Relaxed point defects in TiLu2Ta2Si4 (Pnma)

Each is one defect in a periodic cell, named by the atoms that it adds and removes. Nearby atoms may have rearranged, and its site needn't be the most stable one. Unless it was free, the lattice is the bulk crystal's, which may come from another functional.

One Lu vacancy (Lu15Si32Ta16Ti8), relaxed in r2SCAN:
71
Lattice="-6.7541 0 6.9267 0 0 13.8534 0 13.1967 27.7067" pbc="T T T"
Lu -0.023 1.264 4.661
Si -5.692 0.546 7.127
Ta -1.142 1.648 8.138
Ta -4.47 1.648 9.147
Si -2.175 0.55 10.214
Ti -2.272 3.283 10.318
Lu -0.034 5.346 11.574
Lu -3.391 1.268 12.67
Si -1.356 3.248 12.953
Ti -5.66 3.295 13.929
Si -5.653 0.534 14.105
Si -3.11 3.306 14.685
Ta -1.104 1.661 15.103
Ta -1.101 4.942 15.089
Ta -4.474 1.65 16.113
Ta -4.496 4.943 16.098
Si -6.509 3.246 16.505
Si -2.248 0.509 17.08
Si -2.275 6.071 17.079
Ti -2.291 3.298 17.242
Si -4.815 3.286 18.196
Lu -0.026 5.326 18.503
Lu -3.426 1.256 19.573
Lu -3.418 5.324 19.583
Si -1.396 3.297 19.891
Si -1.109 7.116 20.545
Ti -5.67 3.296 20.86
Si -5.651 6.085 21.021
Si -3.118 3.311 21.607
Ta -1.09 4.937 22.021
Lu -3.352 7.871 21.967
Ta -4.483 4.952 23.006
Si -6.481 3.297 23.415
Si -1.989 9.902 23.355
Si -2.277 6.075 23.996
Si -4.484 7.129 24.483
Si -4.756 3.293 25.124
Si -0.275 9.907 25.08
Ta -2.27 8.247 25.472
Lu -3.392 5.317 26.517
Ta -5.658 8.248 26.479
Si -3.647 9.886 26.876
Si -1.112 7.126 27.473
Ti -1.1 9.899 27.637
Si -5.645 6.064 27.941
Si -5.373 9.912 28.596
Lu -3.354 7.867 28.896
Lu -3.321 11.928 28.87
Lu -6.727 7.869 29.978
Si -1.987 9.893 30.284
Ti -4.474 9.895 31.233
Si -4.485 7.13 31.404
Si -4.402 12.621 31.388
Si -0.257 9.893 32.003
Ta -2.277 8.251 32.409
Ta -2.248 11.533 32.405
Ta -5.657 8.258 33.397
Ta -5.651 11.571 33.383
Si -3.648 9.909 33.796
Si -1.096 12.657 34.403
Ti -1.097 9.898 34.567
Si -5.376 9.912 35.505
Lu -3.346 11.948 35.828
Lu -6.725 7.87 36.906
Lu -6.729 11.934 36.903
Ti -4.471 9.899 38.165
Si -4.472 12.682 38.328
Ta -2.301 11.531 39.333
Ta -5.645 11.548 40.324
Si -1.1 12.718 41.264
Lu -6.719 11.982 43.886

One Ti vacancy (Lu16Si32Ta16Ti7), relaxed in r2SCAN:
71
Lattice="-6.7541 0 6.9267 0 0 13.8534 0 13.1967 27.7067" pbc="T T T"
Lu -0.019 1.268 4.663
Si -5.64 0.442 7.203
Ta -1.079 1.654 8.156
Ta -4.499 1.673 9.141
Si -2.283 0.544 10.144
Ti -2.251 3.299 10.344
Lu -0.017 1.272 11.584
Lu -0.017 5.327 11.584
Lu -3.394 1.27 12.666
Si -1.381 3.299 13.006
Ti -5.659 3.299 13.919
Si -5.638 0.522 14.086
Si -3.108 3.299 14.684
Ta -1.047 1.678 15.084
Ta -1.047 4.921 15.084
Ta -4.466 1.648 16.071
Ta -4.466 4.95 16.071
Si -6.478 3.299 16.48
Si -2.26 0.54 17.078
Si -2.26 6.059 17.078
Ti -2.271 3.299 17.239
Si -4.741 3.299 18.132
Lu -0.019 5.331 18.516
Lu -3.423 1.276 19.593
Lu -3.423 5.322 19.593
Si -1.402 3.299 19.898
Si -1.111 7.121 20.538
Si -5.64 6.157 21.057
Si -3.088 3.299 21.643
Ta -1.079 4.944 22.009
Lu -3.353 7.868 21.966
Ta -4.499 4.925 22.995
Si -6.476 3.299 23.442
Si -1.997 9.898 23.36
Si -2.283 6.054 23.997
Si -4.488 7.118 24.476
Si -4.748 3.299 25.145
Si -0.278 9.898 25.072
Ta -2.276 8.243 25.477
Lu -3.394 5.328 26.519
Ta -5.657 8.247 26.468
Si -3.651 9.898 26.862
Si -1.105 7.128 27.475
Ti -1.108 9.898 27.635
Si -5.638 6.076 27.939
Si -5.375 9.898 28.582
Lu -3.345 7.866 28.89
Lu -3.345 11.929 28.89
Lu -6.725 7.867 29.977
Si -2.009 9.898 30.289
Ti -4.48 9.898 31.24
Si -4.479 7.132 31.402
Si -4.479 12.663 31.402
Si -0.275 9.898 32.007
Ta -2.282 8.249 32.401
Ta -2.282 11.546 32.401
Ta -5.661 8.254 33.393
Ta -5.661 11.541 33.393
Si -3.651 9.898 33.797
Si -1.111 12.674 34.392
Ti -1.104 9.898 34.561
Si -5.381 9.898 35.514
Lu -3.353 11.927 35.82
Lu -6.744 7.889 36.919
Lu -6.744 11.906 36.919
Ti -4.484 9.898 38.155
Si -4.488 12.677 38.33
Ta -2.276 11.552 39.331
Ta -5.657 11.548 40.322
Si -1.105 12.667 41.328
Lu -6.725 11.928 43.831

One Ta vacancy (Lu16Si32Ta15Ti8), relaxed in r2SCAN:
71
Lattice="-6.7541 0 6.9267 0 0 13.8534 0 13.1967 27.7067" pbc="T T T"
Lu -0.031 1.263 4.656
Si -5.648 0.531 7.17
Ta -1.099 1.655 8.161
Ta -4.476 1.649 9.166
Si -2.27 0.531 10.159
Ti -2.281 3.303 10.322
Lu -0.023 1.268 11.581
Lu -0.026 5.328 11.571
Lu -3.4 1.263 12.671
Si -1.378 3.293 12.974
Ti -5.661 3.293 13.919
Si -5.646 0.521 14.092
Si -3.109 3.305 14.692
Ta -1.102 1.652 15.092
Ta -1.095 4.944 15.088
Ta -4.508 4.969 16.049
Ta -4.472 1.651 16.083
Si -6.485 3.298 16.482
Si -2.27 0.525 17.083
Si -2.279 6.074 17.068
Ti -2.278 3.294 17.245
Si -4.757 3.306 18.194
Lu -0.037 5.32 18.507
Lu -3.401 1.273 19.593
Lu -3.401 5.322 19.596
Si -1.385 3.293 19.894
Si -1.105 7.135 20.512
Ti -5.657 3.304 20.855
Si -5.645 6.068 21.023
Si -3.112 3.311 21.631
Ta -1.089 4.948 22.007
Lu -3.335 7.863 21.967
Ta -4.511 4.965 23.051
Si -6.494 3.293 23.422
Si -1.988 9.92 23.359
Si -2.281 6.064 23.993
Si -4.432 7.184 24.538
Si -4.76 3.284 25.13
Si -0.253 9.913 25.071
Ta -2.231 8.26 25.446
Lu -3.394 5.31 26.505
Si -3.675 9.858 26.834
Si -1.118 7.115 27.458
Ti -1.107 9.896 27.646
Si -5.667 6.052 27.884
Si -5.38 9.899 28.599
Lu -3.352 7.88 28.91
Lu -3.352 11.919 28.891
Lu -6.735 7.857 29.996
Si -1.972 9.899 30.304
Ti -4.47 9.89 31.233
Si -4.5 7.106 31.42
Si -4.463 12.667 31.417
Si -0.216 9.763 32.07
Ta -2.329 8.243 32.405
Ta -2.262 11.53 32.405
Ta -5.655 8.253 33.404
Ta -5.655 11.549 33.402
Si -3.648 9.907 33.804
Si -1.104 12.668 34.395
Ti -1.107 9.89 34.543
Si -5.372 9.906 35.517
Lu -3.352 11.942 35.82
Lu -6.717 7.858 36.87
Lu -6.728 11.918 36.928
Ti -4.469 9.882 38.175
Si -4.481 12.663 38.341
Ta -2.273 11.545 39.342
Ta -5.661 11.507 40.332
Si -1.099 12.665 41.338
Lu -6.716 11.946 43.841

One Si vacancy (Lu16Si31Ta16Ti8, net moment 1.7 μB), relaxed in r2SCAN:
71
Lattice="-6.7541 0 6.9267 0 0 13.8534 0 13.1967 27.7067" pbc="T T T"
Si -5.653 0.531 7.165
Ta -1.098 1.653 8.174
Ta -4.464 1.686 9.093
Si -2.3 0.559 10.168
Ti -2.304 3.299 10.301
Lu -6.744 1.287 11.572
Lu -0.033 1.265 11.581
Lu -0.033 5.333 11.581
Lu -3.382 1.24 12.708
Si -1.411 3.299 12.969
Ti -5.653 3.299 13.989
Si -5.646 0.534 14.1
Si -3.114 3.299 14.672
Ta -1.101 1.661 15.088
Ta -1.101 4.937 15.088
Ta -4.466 1.655 16.098
Ta -4.466 4.944 16.098
Si -6.49 3.299 16.505
Si -2.253 0.532 17.086
Si -2.253 6.067 17.086
Ti -2.257 3.299 17.253
Si -4.754 3.299 18.207
Lu -3.389 1.265 19.592
Lu -3.389 5.334 19.592
Si -1.343 3.299 19.887
Si -1.103 7.12 20.54
Ti -5.654 3.299 20.811
Si -5.653 6.067 21.019
Si -3.073 3.299 21.596
Ta -1.098 4.946 22.027
Lu -3.351 7.855 21.976
Ta -4.464 4.912 22.947
Si -6.435 3.299 23.409
Si -2.006 9.898 23.359
Si -2.3 6.039 24.022
Si -4.495 7.08 24.481
Si -0.283 9.898 25.083
Lu -6.744 5.311 25.425
Ta -2.294 8.247 25.474
Ta -5.647 8.242 26.47
Lu -3.382 5.359 26.562
Si -3.649 9.898 26.875
Si -1.116 7.129 27.47
Ti -1.102 9.898 27.643
Si -5.646 6.064 27.953
Si -5.378 9.898 28.592
Lu -3.351 7.874 28.907
Lu -3.351 11.921 28.907
Lu -6.733 7.863 29.986
Si -2.001 9.898 30.294
Ti -4.484 9.898 31.245
Si -4.487 7.127 31.415
Si -4.487 12.668 31.415
Si -0.271 9.898 32.011
Ta -2.278 8.251 32.41
Ta -2.278 11.544 32.41
Ta -5.659 8.253 33.402
Ta -5.659 11.542 33.402
Si -3.649 9.898 33.804
Si -1.103 12.675 34.393
Ti -1.099 9.898 34.563
Si -5.374 9.898 35.52
Lu -3.351 11.94 35.829
Lu -6.732 7.871 36.909
Lu -6.732 11.924 36.909
Ti -4.485 9.898 38.172
Si -4.495 12.715 38.334
Ta -2.294 11.548 39.327
Ta -5.647 11.553 40.323
Si -1.116 12.666 41.324
Lu -6.733 11.932 43.84
